Relaxed structures: Fm-3m Pt(100) on F-43m YNiSb(110)

15 cells of Pt(100) on 4 of YNiSb(110), with [01-2] along [1-10]; the film is strained by +1.4% and −4.4% in the plane and +2.2% along its normal. The learned potential PET-MAD placed the film on the substrate, for up to three pairs of terminations. DFT then relaxed up to 6 Å on each side of the interface, with the rest of the substrate held and the rest of the film rigid, and the same atoms of each slab alone.

The interface (Ni40Pt90Sb40Y40), relaxed in r2SCAN+rVV10:
210
Lattice="-8.9265 0 0 -4.4633 -12.624 0 0 0 46.08" pbc="T T F"
Sb -11.158 -12.559 6.853
Sb -6.695 -12.559 6.853
Y -11.161 -9.423 6.914
Y -6.698 -9.423 6.914
Sb -6.695 -6.247 6.853
Sb -2.231 -6.247 6.853
Y -6.698 -3.111 6.914
Y -2.234 -3.111 6.914
Ni -8.93 -11.112 7.105
Ni -4.467 -11.112 7.105
Ni -8.93 -4.8 7.105
Ni -4.467 -4.8 7.105
Sb -8.929 -9.456 9.139
Sb -4.465 -9.456 9.139
Sb -8.929 -3.144 9.139
Sb -4.466 -3.144 9.139
Ni -11.158 -7.913 9.156
Ni -6.695 -7.913 9.156
Y -8.926 -6.318 9.162
Y -4.463 -6.318 9.162
Ni -6.695 -1.601 9.156
Ni -2.232 -1.601 9.156
Y -8.926 -0.006 9.162
Y -4.463 -0.006 9.162
Ni -8.927 -11.046 11.389
Ni -4.463 -11.046 11.389
Y -11.158 -9.468 11.389
Y -6.695 -9.468 11.389
Sb -6.695 -6.312 11.389
Sb -2.232 -6.312 11.389
Ni -8.927 -4.734 11.389
Ni -4.463 -4.734 11.389
Y -6.695 -3.156 11.389
Y -2.232 -3.156 11.389
Sb -6.695 0 11.389
Sb -2.232 0 11.389
Sb -8.926 -9.468 13.621
Sb -4.463 -9.468 13.621
Ni -11.158 -7.89 13.621
Ni -6.695 -7.89 13.621
Y -8.927 -6.312 13.621
Y -4.463 -6.312 13.621
Sb -8.927 -3.156 13.621
Sb -4.463 -3.156 13.621
Ni -6.695 -1.578 13.621
Ni -2.232 -1.578 13.621
Y -4.463 0 13.621
Y 0 0 13.621
Ni -8.927 -11.046 15.852
Ni -4.463 -11.046 15.852
Y -11.158 -9.468 15.852
Y -6.695 -9.468 15.852
Sb -6.695 -6.312 15.852
Sb -2.232 -6.312 15.852
Ni -8.927 -4.734 15.852
Ni -4.463 -4.734 15.852
Y -6.695 -3.156 15.852
Y -2.232 -3.156 15.852
Sb -6.695 0 15.852
Sb -2.232 0 15.852
Sb -8.926 -9.468 18.084
Sb -4.463 -9.468 18.084
Ni -11.158 -7.89 18.084
Ni -6.695 -7.89 18.084
Y -8.927 -6.312 18.084
Y -4.463 -6.312 18.084
Sb -8.927 -3.156 18.084
Sb -4.463 -3.156 18.084
Ni -6.695 -1.578 18.084
Ni -2.232 -1.578 18.084
Y -4.463 0 18.084
Y 0 0 18.084
Ni -8.927 -11.046 20.315
Ni -4.463 -11.046 20.315
Y -11.158 -9.468 20.315
Y -6.695 -9.468 20.315
Sb -6.695 -6.312 20.315
Sb -2.232 -6.312 20.315
Ni -8.927 -4.734 20.315
Ni -4.463 -4.734 20.315
Y -6.695 -3.156 20.315
Y -2.232 -3.156 20.315
Sb -6.695 0 20.315
Sb -2.232 0 20.315
Sb -8.944 -9.464 22.533
Sb -4.457 -9.463 22.539
Ni -6.705 -7.87 22.52
Y -8.95 -6.306 22.548
Ni -6.687 -1.595 22.518
Ni -2.231 -1.59 22.55
Y -4.421 0 22.547
Y -0.046 -0.004 22.534
Ni -11.16 -7.898 22.556
Y -4.452 -6.313 22.558
Sb -8.888 -3.157 22.56
Sb -4.474 -3.155 22.554
Sb -11.176 -12.549 24.581
Ni -4.477 -11.03 24.742
Y -6.729 -9.523 24.688
Sb -6.73 -6.33 24.738
Y -2.207 -3.15 24.732
Ni -8.934 -11.084 24.815
Y -11.142 -9.438 24.815
Sb -11.16 -6.323 24.834
Ni -4.435 -4.751 24.758
Ni -8.901 -4.715 24.785
Y -6.63 -3.098 24.894
Sb -2.238 -0.013 24.915
Sb -4.527 -9.407 26.889
Ni -6.783 -8.162 26.909
Sb -8.981 -3.09 26.94
Sb -8.913 -9.608 27.028
Y -4.898 -0.237 27.034
Y -12.991 -12.548 27.085
Ni -11.21 -7.811 27.091
Y -8.856 -6.298 27.076
Y -4.662 -6.339 27.065
Sb -4.066 -3.363 27.148
Ni -2.155 -1.526 27.067
Ni -6.511 -2.779 27.632
Pt -10.853 -11.334 28.968
Pt -2.718 -5.545 28.967
Pt -7.208 -9.617 29.074
Pt -1.972 -2.991 29.125
Pt -4.622 -10.605 29.166
Pt -10.099 -8.765 29.178
Pt -3.801 -8.012 29.198
Pt -6.489 -7.047 29.189
Pt -5.483 -4.6 29.189
Pt -8.151 -12.111 29.307
Pt -8.168 -3.829 29.281
Pt -4.654 -1.987 29.33
Pt -7.336 -1.174 29.325
Pt -1.159 -0.44 29.282
Pt -9.102 -6.296 29.647
Pt -9.125 -10.452 31.209
Pt -11.768 -9.688 31.249
Pt -5.511 -8.796 31.214
Pt -4.629 -6.281 31.202
Pt -3.729 -3.792 31.237
Pt -12.688 -12.156 31.259
Pt -6.417 -11.288 31.271
Pt -8.135 -8.026 31.331
Pt -10.98 -7.138 31.29
Pt -7.244 -5.429 31.335
Pt -10.073 -4.543 31.323
Pt -6.41 -2.904 31.325
Pt -9.115 -2.071 31.282
Pt -2.873 -1.238 31.308
Pt -5.557 -0.339 31.286
Pt -8.225 -12.151 33.26
Pt -10.88 -11.324 33.279
Pt -4.618 -10.484 33.26
Pt -7.294 -9.652 33.278
Pt -9.999 -8.812 33.264
Pt -3.758 -7.964 33.259
Pt -6.402 -7.126 33.297
Pt -9.108 -6.284 33.257
Pt -2.86 -5.448 33.292
Pt -5.501 -4.606 33.271
Pt -8.206 -3.745 33.286
Pt -1.982 -2.909 33.285
Pt -4.651 -2.065 33.28
Pt -7.335 -1.208 33.284
Pt -1.088 -0.375 33.273
Pt -12.672 -12.168 35.266
Pt -6.423 -11.327 35.266
Pt -9.101 -10.485 35.266
Pt -11.779 -9.643 35.266
Pt -5.531 -8.802 35.266
Pt -8.209 -7.96 35.266
Pt -10.887 -7.119 35.266
Pt -4.638 -6.277 35.266
Pt -7.316 -5.435 35.266
Pt -9.994 -4.594 35.266
Pt -3.745 -3.752 35.266
Pt -6.423 -2.911 35.266
Pt -9.101 -2.069 35.266
Pt -2.853 -1.227 35.266
Pt -5.531 -0.386 35.266
Pt -8.21 -12.169 37.269
Pt -10.889 -11.327 37.269
Pt -4.64 -10.486 37.269
Pt -7.318 -9.644 37.269
Pt -9.996 -8.803 37.269
Pt -3.747 -7.961 37.269
Pt -6.425 -7.119 37.269
Pt -9.103 -6.278 37.269
Pt -2.855 -5.436 37.269
Pt -5.533 -4.595 37.269
Pt -8.21 -3.753 37.269
Pt -1.962 -2.911 37.269
Pt -4.64 -2.07 37.269
Pt -7.318 -1.228 37.269
Pt -1.069 -0.387 37.269
Pt -12.675 -12.168 39.225
Pt -6.426 -11.327 39.225
Pt -9.104 -10.485 39.225
Pt -11.782 -9.643 39.225
Pt -5.534 -8.802 39.225
Pt -8.211 -7.96 39.225
Pt -10.889 -7.119 39.225
Pt -4.641 -6.277 39.225
Pt -7.319 -5.435 39.225
Pt -9.997 -4.594 39.225
Pt -3.748 -3.752 39.225
Pt -6.426 -2.911 39.225
Pt -9.104 -2.069 39.225
Pt -2.856 -1.227 39.225
Pt -5.534 -0.386 39.225

The strained slab of Fm-3m Pt(100) alone (Pt90), relaxed in r2SCAN+rVV10:
90
Lattice="-8.9265 0 0 -4.4633 -12.624 0 0 0 23.04" pbc="T T F"
Pt -8.204 -12.178 6.584
Pt -10.882 -11.336 6.584
Pt -4.632 -10.496 6.585
Pt -7.31 -9.654 6.584
Pt -9.991 -8.811 6.584
Pt -3.743 -7.97 6.585
Pt -6.418 -7.129 6.584
Pt -9.097 -6.287 6.584
Pt -2.85 -5.445 6.584
Pt -5.527 -4.604 6.584
Pt -8.205 -3.762 6.583
Pt -1.956 -2.921 6.583
Pt -4.633 -2.079 6.584
Pt -7.311 -1.237 6.584
Pt -1.061 -0.397 6.584
Pt -12.668 -12.179 8.537
Pt -6.42 -11.338 8.535
Pt -9.098 -10.496 8.535
Pt -11.776 -9.654 8.536
Pt -5.528 -8.813 8.537
Pt -8.206 -7.971 8.535
Pt -10.884 -7.129 8.535
Pt -4.636 -6.288 8.537
Pt -7.313 -5.446 8.535
Pt -9.991 -4.605 8.535
Pt -3.742 -3.763 8.536
Pt -6.42 -2.921 8.535
Pt -9.098 -2.08 8.536
Pt -2.849 -1.238 8.535
Pt -5.527 -0.397 8.535
Pt -8.208 -12.181 10.519
Pt -10.885 -11.339 10.52
Pt -4.637 -10.498 10.52
Pt -7.316 -9.656 10.519
Pt -9.993 -8.814 10.519
Pt -3.745 -7.973 10.52
Pt -6.423 -7.131 10.52
Pt -9.101 -6.289 10.519
Pt -2.852 -5.448 10.52
Pt -5.53 -4.606 10.52
Pt -8.208 -3.765 10.52
Pt -1.959 -2.923 10.52
Pt -4.637 -2.081 10.52
Pt -7.315 -1.24 10.52
Pt -1.067 -0.398 10.52
Pt -12.672 -12.182 12.518
Pt -6.424 -11.34 12.518
Pt -9.102 -10.499 12.518
Pt -11.78 -9.657 12.518
Pt -5.531 -8.815 12.518
Pt -8.209 -7.974 12.518
Pt -10.887 -7.132 12.518
Pt -4.638 -6.291 12.518
Pt -7.316 -5.449 12.518
Pt -9.994 -4.607 12.518
Pt -3.746 -3.766 12.518
Pt -6.424 -2.924 12.518
Pt -9.102 -2.083 12.518
Pt -2.853 -1.241 12.518
Pt -5.531 -0.399 12.518
Pt -8.211 -12.183 14.52
Pt -10.889 -11.341 14.52
Pt -4.64 -10.499 14.52
Pt -7.318 -9.658 14.52
Pt -9.996 -8.816 14.52
Pt -3.748 -7.975 14.52
Pt -6.426 -7.133 14.52
Pt -9.104 -6.291 14.52
Pt -2.855 -5.45 14.52
Pt -5.533 -4.608 14.52
Pt -8.211 -3.767 14.52
Pt -1.962 -2.925 14.52
Pt -4.64 -2.083 14.52
Pt -7.318 -1.242 14.52
Pt -1.07 -0.4 14.52
Pt -12.675 -12.182 16.476
Pt -6.427 -11.34 16.476
Pt -9.105 -10.499 16.476
Pt -11.783 -9.657 16.476
Pt -5.534 -8.815 16.476
Pt -8.212 -7.974 16.476
Pt -10.89 -7.132 16.476
Pt -4.641 -6.291 16.476
Pt -7.319 -5.449 16.476
Pt -9.997 -4.607 16.476
Pt -3.749 -3.766 16.476
Pt -6.427 -2.924 16.476
Pt -9.105 -2.083 16.476
Pt -2.856 -1.241 16.476
Pt -5.534 -0.399 16.476
